Relaxed structures: Cmcm TiSi2(010) on P4/mmm MnPd(001)

5 cells of TiSi2(010) on 4 of MnPd(001), with [10-2] along [110]; the film is strained by +2.0% and +0.9% in the plane and −0.6% along its normal. The learned potential PET-MAD placed the film on the substrate, for up to three pairs of terminations. DFT then relaxed up to 6 Å on each side of the interface, with the rest of the substrate held and the rest of the film rigid, and the same atoms of each slab alone.

The interface (32 Mn, 32 Pd, 40 Si and 20 Ti atoms), relaxed in r2SCAN+rVV10:
124
Lattice="8.0373 0 0 0 8.0373 0 0 0 40.32" pbc="T T F"
Pd 2.009 0 7.251
Pd 6.028 0 7.251
Pd 0 2.009 7.251
Pd 4.019 2.009 7.251
Pd 2.009 4.019 7.251
Pd 6.028 4.019 7.251
Pd 0 6.028 7.251
Pd 4.019 6.028 7.251
Mn 0 0 9.051
Mn 4.019 0 9.051
Mn 2.009 2.009 9.051
Mn 6.028 2.009 9.051
Mn 0 4.019 9.051
Mn 4.019 4.019 9.051
Mn 2.009 6.028 9.051
Mn 6.028 6.028 9.051
Pd 2.009 0 10.85
Pd 6.028 0 10.85
Pd 0 2.009 10.85
Pd 4.019 2.009 10.85
Pd 2.009 4.019 10.85
Pd 6.028 4.019 10.85
Pd 0 6.028 10.85
Pd 4.019 6.028 10.85
Mn 0 0 12.65
Mn 4.019 0 12.65
Mn 2.009 2.009 12.65
Mn 6.028 2.009 12.65
Mn 0 4.019 12.65
Mn 4.019 4.019 12.65
Mn 2.009 6.028 12.65
Mn 6.028 6.028 12.65
Pd 2.009 0 14.45
Pd 6.028 0 14.45
Pd 0 2.009 14.45
Pd 4.019 2.009 14.45
Pd 2.009 4.019 14.45
Pd 6.028 4.019 14.45
Pd 0 6.028 14.45
Pd 4.019 6.028 14.45
Mn 0.014 0.011 16.247
Mn 6.019 2.023 16.248
Mn 6.036 6.013 16.25
Mn 4.005 8.025 16.248
Mn 2.02 2.028 16.27
Mn 0.018 4.006 16.269
Mn 4 4.032 16.269
Mn 1.998 6.009 16.269
Pd 6.029 0.001 18.006
Pd 0.014 2.021 18.027
Pd 4.01 2.026 18.024
Pd 0.01 6.011 18.025
Pd 4.001 6.016 18.03
Pd 2.009 -0.001 18.082
Pd 6.026 4.017 18.087
Pd 2.009 4.019 18.186
Mn 4.051 0.198 19.82
Mn 6.225 1.982 19.835
Mn 5.834 6.056 19.828
Mn 8.01 7.838 19.824
Mn 1.635 1.931 20.061
Mn 4.088 3.643 20.065
Mn 7.962 4.387 20.061
Mn 2.38 6.109 20.072
Si 6.017 4.012 21.937
Si 7.607 0.822 22.041
Si 5.19 1.584 22.049
Si 4.42 7.2 22.039
Si 1.996 8.031 21.961
Si 2.858 2.453 22.093
Si 0.438 3.152 22.101
Si 3.557 4.87 22.103
Si 1.139 5.57 22.092
Si 6.839 6.436 22.053
Ti 3.61 0.801 24.028
Ti 6.822 2.399 24.03
Ti 5.208 5.623 24.031
Ti 0.381 7.221 24.027
Ti 1.997 4.011 24.083
Si 1.198 1.592 24.616
Si 4.414 3.212 24.615
Si 7.617 4.809 24.615
Si 2.794 6.429 24.616
Si 6.014 8.03 24.608
Si 7.622 0.794 26.205
Si 2.802 2.402 26.208
Si 6.015 4.011 26.209
Si 1.19 5.62 26.209
Si 4.407 7.228 26.205
Ti 5.211 1.6 26.744
Ti 0.389 3.207 26.744
Ti 3.604 4.815 26.744
Ti 6.819 6.422 26.744
Ti 1.996 8.03 26.744
Si 3.602 0.798 28.72
Si 1.189 1.601 28.725
Si 6.817 2.406 28.72
Si 4.404 3.208 28.725
Si 1.995 4.013 28.72
Si 7.619 4.816 28.725
Si 5.21 5.62 28.72
Si 2.797 6.423 28.725
Si 0.387 7.228 28.72
Si 6.012 8.031 28.725
Ti 7.621 0.796 30.678
Ti 2.799 2.403 30.678
Ti 6.013 4.011 30.678
Ti 1.191 5.618 30.678
Ti 4.406 7.226 30.678
Si 5.21 1.601 31.311
Si 0.388 3.208 31.311
Si 3.603 4.816 31.311
Si 6.818 6.423 31.311
Si 1.996 8.031 31.311
Si 3.605 0.796 33.03
Si 6.82 2.404 33.03
Si 1.998 4.011 33.03
Si 5.213 5.619 33.03
Si 0.39 7.226 33.03
Ti 1.194 1.6 33.197
Ti 4.409 3.208 33.197
Ti 7.623 4.815 33.197
Ti 2.801 6.423 33.197
Ti 6.016 8.03 33.197

The strained slab of Cmcm TiSi2(010) alone (40 Si and 20 Ti atoms), relaxed in r2SCAN+rVV10:
60
Lattice="8.0373 0 0 0 8.0373 0 0 0 25.6" pbc="T T F"
Si 7.615 0.795 7.187
Si 5.204 1.598 7.216
Si 2.792 2.402 7.187
Si 0.381 3.206 7.216
Si 6.008 4.01 7.187
Si 3.596 4.814 7.216
Si 1.185 5.618 7.187
Si 6.811 6.421 7.216
Si 4.4 7.224 7.187
Si 1.988 8.028 7.216
Ti 3.596 0.795 9.26
Ti 6.811 2.402 9.261
Ti 1.989 4.01 9.26
Ti 5.204 5.617 9.261
Ti 0.381 7.225 9.261
Si 1.185 1.599 9.712
Si 4.4 3.206 9.712
Si 7.615 4.814 9.712
Si 2.793 6.421 9.712
Si 6.008 8.028 9.712
Si 7.615 0.795 11.339
Si 2.793 2.402 11.338
Si 6.008 4.01 11.338
Si 1.185 5.617 11.338
Si 4.4 7.225 11.338
Ti 5.204 1.599 11.924
Ti 0.382 3.206 11.924
Ti 3.597 4.814 11.924
Ti 6.811 6.421 11.924
Ti 1.989 8.029 11.924
Si 3.595 0.797 13.899
Si 1.182 1.6 13.905
Si 6.81 2.405 13.899
Si 4.397 3.207 13.905
Si 1.988 4.012 13.899
Si 7.612 4.815 13.905
Si 5.202 5.619 13.899
Si 2.789 6.422 13.905
Si 0.38 7.227 13.899
Si 6.005 8.03 13.905
Ti 7.614 0.795 15.858
Ti 2.791 2.402 15.858
Ti 6.006 4.01 15.858
Ti 1.184 5.617 15.858
Ti 4.399 7.224 15.858
Si 5.203 1.6 16.491
Si 0.381 3.207 16.491
Si 3.596 4.815 16.491
Si 6.811 6.422 16.491
Si 1.988 8.03 16.491
Si 3.598 0.795 18.21
Si 6.813 2.403 18.21
Si 1.99 4.01 18.21
Si 5.205 5.618 18.21
Si 0.383 7.225 18.21
Ti 1.186 1.599 18.377
Ti 4.401 3.207 18.377
Ti 7.616 4.814 18.377
Ti 2.794 6.422 18.377
Ti 6.009 8.029 18.377

The interface (32 Mn, 32 Pd, 40 Si and 20 Ti atoms), relaxed in r2SCAN+rVV10:
124
Lattice="8.0373 0 0 0 8.0373 0 0 0 40.32" pbc="T T F"
Pd 2.009 0 7.045
Pd 6.028 0 7.045
Pd 0 2.009 7.045
Pd 4.019 2.009 7.045
Pd 2.009 4.019 7.045
Pd 6.028 4.019 7.045
Pd 0 6.028 7.045
Pd 4.019 6.028 7.045
Mn 0 0 8.844
Mn 4.019 0 8.844
Mn 2.009 2.009 8.844
Mn 6.028 2.009 8.844
Mn 0 4.019 8.844
Mn 4.019 4.019 8.844
Mn 2.009 6.028 8.844
Mn 6.028 6.028 8.844
Pd 2.009 0 10.644
Pd 6.028 0 10.644
Pd 0 2.009 10.644
Pd 4.019 2.009 10.644
Pd 2.009 4.019 10.644
Pd 6.028 4.019 10.644
Pd 0 6.028 10.644
Pd 4.019 6.028 10.644
Mn 0 0 12.444
Mn 4.019 0 12.444
Mn 2.009 2.009 12.444
Mn 6.028 2.009 12.444
Mn 0 4.019 12.444
Mn 4.019 4.019 12.444
Mn 2.009 6.028 12.444
Mn 6.028 6.028 12.444
Pd 2.009 0 14.244
Pd 6.028 0 14.244
Pd 0 2.009 14.244
Pd 4.019 2.009 14.244
Pd 2.009 4.019 14.244
Pd 6.028 4.019 14.244
Pd 0 6.028 14.244
Pd 4.019 6.028 14.244
Mn 2.006 2.003 16.025
Mn 6.03 1.998 16.03
Mn 4.018 4.021 16.024
Mn 8.029 4.007 16.026
Mn 2.009 6.023 16.03
Mn 6.031 6.028 16.037
Mn 0.007 8.028 16.029
Mn 4.021 8.033 16.027
Pd 0.005 1.984 17.831
Pd 4.012 2.007 17.807
Pd 1.994 4.002 17.808
Pd 6.018 4.004 17.805
Pd 0.007 6.006 17.812
Pd 4.014 6.033 17.819
Pd 2.018 8.032 17.825
Pd 6.045 8.032 17.819
Mn 4.112 0.066 19.59
Mn 0.009 3.955 19.581
Mn 3.907 4.008 19.565
Mn 0.015 7.945 19.606
Mn 2.01 1.947 19.661
Mn 6.022 2.067 19.673
Mn 6.01 5.946 19.672
Mn 2.045 6.06 19.679
Si 5.395 3.835 21.408
Si 0.236 5.544 21.359
Si 6.622 0.432 21.466
Si 3.64 6.772 21.517
Si 1.957 2.121 22.044
Ti 4.361 1.357 22.217
Ti 7.597 2.866 22.237
Ti 2.714 4.51 22.227
Ti 1.209 7.752 22.227
Ti 5.981 6.159 22.357
Si 2.783 0.497 24.18
Si 0.35 1.295 24.194
Si 5.982 2.113 24.161
Si 3.578 2.931 24.185
Si 1.142 3.726 24.183
Si 6.789 4.515 24.196
Si 4.363 5.316 24.191
Si 1.961 6.127 24.169
Si 7.603 6.94 24.196
Si 5.17 7.753 24.206
Ti 6.784 0.509 26.199
Ti 1.965 2.111 26.182
Ti 5.181 3.713 26.198
Ti 0.36 5.328 26.2
Ti 3.565 6.93 26.194
Si 4.374 1.308 26.743
Si 7.589 2.915 26.743
Si 2.767 4.522 26.743
Si 5.982 6.13 26.743
Si 1.159 7.737 26.743
Si 2.768 0.501 28.315
Si 5.983 2.108 28.315
Si 1.161 3.716 28.315
Si 4.375 5.323 28.315
Si 7.59 6.931 28.315
Ti 0.358 1.304 28.873
Ti 3.573 2.911 28.873
Ti 6.788 4.518 28.873
Ti 1.966 6.126 28.873
Ti 5.181 7.733 28.873
Si 6.789 0.505 30.87
Si 4.379 1.309 30.884
Si 1.967 2.113 30.87
Si 7.594 2.916 30.884
Si 5.182 3.72 30.87
Si 2.771 4.524 30.884
Si 0.359 5.328 30.87
Si 5.986 6.131 30.884
Si 3.574 6.935 30.87
Si 1.164 7.739 30.884
Ti 2.769 0.501 32.838
Ti 5.984 2.109 32.838
Ti 1.161 3.716 32.838
Ti 4.376 5.324 32.838
Ti 7.591 6.931 32.838
Si 0.357 1.303 33.381
Si 3.572 2.91 33.381
Si 6.787 4.518 33.381
Si 1.965 6.125 33.381
Si 5.18 7.733 33.381

The strained slab of Cmcm TiSi2(010) alone (40 Si and 20 Ti atoms), relaxed in r2SCAN+rVV10:
60
Lattice="8.0373 0 0 0 8.0373 0 0 0 25.6" pbc="T T F"
Si 6.776 0.489 7.054
Si 1.954 2.097 7.054
Si 5.169 3.704 7.054
Si 0.346 5.312 7.054
Si 3.562 6.919 7.054
Ti 4.365 1.293 7.502
Ti 7.58 2.901 7.502
Ti 2.758 4.508 7.502
Ti 5.973 6.115 7.502
Ti 1.15 7.723 7.502
Si 2.758 0.49 9.459
Si 0.346 1.293 9.464
Si 5.973 2.097 9.459
Si 3.561 2.901 9.464
Si 1.15 3.705 9.459
Si 6.776 4.508 9.464
Si 4.365 5.312 9.459
Si 1.954 6.116 9.464
Si 7.58 6.92 9.459
Si 5.169 7.723 9.464
Ti 6.776 0.489 11.448
Ti 1.954 2.097 11.448
Ti 5.169 3.704 11.448
Ti 0.346 5.312 11.448
Ti 3.561 6.919 11.448
Si 4.365 1.294 12.019
Si 7.58 2.901 12.019
Si 2.757 4.509 12.019
Si 5.972 6.116 12.019
Si 1.15 7.723 12.019
Si 2.758 0.487 13.591
Si 5.973 2.094 13.591
Si 1.151 3.702 13.591
Si 4.366 5.309 13.591
Si 7.581 6.917 13.591
Ti 0.348 1.29 14.148
Ti 3.563 2.897 14.148
Ti 6.778 4.505 14.148
Ti 1.956 6.112 14.148
Ti 5.171 7.719 14.148
Si 6.779 0.492 16.145
Si 1.957 2.099 16.145
Si 5.172 3.707 16.145
Si 0.349 5.314 16.145
Si 3.564 6.921 16.145
Si 4.369 1.295 16.16
Si 7.584 2.902 16.16
Si 2.762 4.51 16.16
Si 5.977 6.117 16.16
Si 1.154 7.725 16.16
Ti 2.759 0.487 18.114
Ti 5.974 2.095 18.114
Ti 1.152 3.702 18.114
Ti 4.367 5.31 18.114
Ti 7.582 6.917 18.114
Si 0.348 1.289 18.657
Si 3.563 2.896 18.657
Si 6.778 4.504 18.657
Si 1.955 6.111 18.657
Si 5.17 7.719 18.657

The interface (32 Mn, 32 Pd, 40 Si and 20 Ti atoms), relaxed in r2SCAN+rVV10:
124
Lattice="8.0373 0 0 0 8.0373 0 0 0 40.32" pbc="T T F"
Pd 2.009 0 7.221
Pd 6.028 0 7.221
Pd 0 2.009 7.221
Pd 4.019 2.009 7.221
Pd 2.009 4.019 7.221
Pd 6.028 4.019 7.221
Pd 0 6.028 7.221
Pd 4.019 6.028 7.221
Mn 0 0 9.021
Mn 4.019 0 9.021
Mn 2.009 2.009 9.021
Mn 6.028 2.009 9.021
Mn 0 4.019 9.021
Mn 4.019 4.019 9.021
Mn 2.009 6.028 9.021
Mn 6.028 6.028 9.021
Pd 2.009 0 10.821
Pd 6.028 0 10.821
Pd 0 2.009 10.821
Pd 4.019 2.009 10.821
Pd 2.009 4.019 10.821
Pd 6.028 4.019 10.821
Pd 0 6.028 10.821
Pd 4.019 6.028 10.821
Mn 0 0 12.62
Mn 4.019 0 12.62
Mn 2.009 2.009 12.62
Mn 6.028 2.009 12.62
Mn 0 4.019 12.62
Mn 4.019 4.019 12.62
Mn 2.009 6.028 12.62
Mn 6.028 6.028 12.62
Pd 2.009 0 14.42
Pd 6.028 0 14.42
Pd 0 2.009 14.42
Pd 4.019 2.009 14.42
Pd 2.009 4.019 14.42
Pd 6.028 4.019 14.42
Pd 0 6.028 14.42
Pd 4.019 6.028 14.42
Mn 0.014 0.02 16.243
Mn 2.028 1.994 16.242
Mn 6.038 1.972 16.226
Mn 0.034 4.028 16.223
Mn 3.983 4.008 16.224
Mn 1.99 6.044 16.241
Mn 6.017 6.065 16.225
Mn 4.004 8.02 16.242
Pd 6.028 4.018 17.894
Pd 0.056 2.019 18.042
Pd 4.028 1.952 18.042
Pd 3.961 6.021 18.04
Pd 8.026 6.085 18.038
Pd 2.009 0.002 18.139
Pd 6.027 0.001 18.088
Pd 2.008 4.019 18.076
Mn 4.095 3.885 19.747
Mn 6.17 2.11 19.769
Mn 7.96 4.159 19.754
Mn 5.887 5.926 19.761
Mn 7.988 0.059 19.957
Mn 2.065 2.061 19.974
Mn 1.95 5.982 19.967
Mn 4.066 7.975 19.963
Si 6.018 4.021 21.576
Ti 1.996 0.001 22.086
Ti 5.151 1.639 22.094
Ti 0.334 3.136 22.091
Ti 3.659 4.901 22.087
Ti 6.877 6.405 22.092
Si 7.595 0.781 22.471
Si 2.777 2.452 22.497
Si 1.214 5.587 22.489
Si 4.433 7.26 22.476
Si 4.524 3.308 23.951
Si 7.505 4.733 23.95
Si 6.015 0.003 24.101
Si 1.189 1.585 24.093
Si 2.8 6.453 24.091
Ti 3.615 0.831 24.712
Ti 1.995 4.02 24.703
Ti 0.375 7.208 24.712
Ti 6.83 2.373 24.754
Ti 5.198 5.668 24.753
Si 1.995 0.001 26.678
Si 7.62 0.799 26.699
Si 5.207 1.615 26.682
Si 2.806 2.419 26.683
Si 0.388 3.218 26.677
Si 6.014 4.02 26.692
Si 3.602 4.822 26.677
Si 1.184 5.62 26.683
Si 6.82 6.425 26.682
Si 4.408 7.241 26.699
Ti 6.013 0.002 28.67
Ti 1.191 1.609 28.67
Ti 4.406 3.217 28.67
Ti 7.621 4.824 28.67
Ti 2.799 6.432 28.67
Si 3.603 0.805 29.267
Si 6.817 2.413 29.267
Si 1.995 4.02 29.267
Si 5.21 5.627 29.267
Si 0.388 7.235 29.267
Si 5.209 1.606 30.887
Si 0.386 3.213 30.887
Si 3.601 4.821 30.887
Si 6.816 6.428 30.887
Si 1.994 8.036 30.887
Ti 7.621 0.801 31.354
Ti 2.798 2.409 31.354
Ti 6.013 4.016 31.354
Ti 1.191 5.623 31.354
Ti 4.406 7.231 31.354
Si 3.596 0.806 33.374
Si 1.189 1.606 33.358
Si 6.811 2.413 33.374
Si 4.404 3.213 33.358
Si 1.988 4.021 33.374
Si 7.619 4.821 33.358
Si 5.203 5.628 33.374
Si 2.797 6.428 33.358
Si 0.381 7.236 33.374
Si 6.012 8.036 33.358

The strained slab of Cmcm TiSi2(010) alone (40 Si and 20 Ti atoms), relaxed in r2SCAN+rVV10:
60
Lattice="8.0373 0 0 0 8.0373 0 0 0 25.6" pbc="T T F"
Ti 5.206 1.605 7.186
Ti 0.383 3.212 7.186
Ti 3.598 4.82 7.186
Ti 6.813 6.427 7.186
Ti 1.991 8.034 7.186
Si 7.617 0.801 7.307
Si 2.795 2.409 7.307
Si 6.01 4.016 7.307
Si 1.187 5.623 7.307
Si 4.402 7.231 7.307
Si 1.188 1.604 9.062
Si 4.403 3.212 9.062
Si 7.618 4.819 9.062
Si 2.795 6.427 9.062
Si 6.01 8.034 9.062
Ti 3.599 0.801 9.731
Ti 6.814 2.409 9.731
Ti 1.992 4.016 9.731
Ti 5.207 5.623 9.731
Ti 0.384 7.231 9.731
Si 7.617 0.801 11.697
Si 5.206 1.605 11.688
Si 2.795 2.408 11.697
Si 0.384 3.212 11.688
Si 6.01 4.016 11.697
Si 3.599 4.82 11.688
Si 1.188 5.623 11.697
Si 6.814 6.427 11.688
Si 4.403 7.231 11.697
Si 1.991 8.035 11.688
Ti 1.187 1.605 13.669
Ti 4.402 3.213 13.669
Ti 7.617 4.82 13.669
Ti 2.794 6.428 13.669
Ti 6.009 8.035 13.669
Si 3.598 0.801 14.266
Si 6.813 2.408 14.266
Si 1.991 4.016 14.266
Si 5.205 5.623 14.266
Si 0.383 7.231 14.266
Si 5.204 1.602 15.885
Si 0.382 3.209 15.885
Si 3.597 4.817 15.885
Si 6.812 6.424 15.885
Si 1.989 8.032 15.885
Ti 7.616 0.797 16.353
Ti 2.794 2.405 16.353
Ti 6.009 4.012 16.353
Ti 1.186 5.619 16.353
Ti 4.401 7.227 16.353
Si 3.591 0.802 18.373
Si 1.185 1.602 18.357
Si 6.806 2.409 18.373
Si 4.4 3.209 18.357
Si 1.984 4.017 18.373
Si 7.615 4.817 18.357
Si 5.199 5.624 18.373
Si 2.792 6.424 18.357
Si 0.376 7.232 18.373
Si 6.007 8.032 18.357
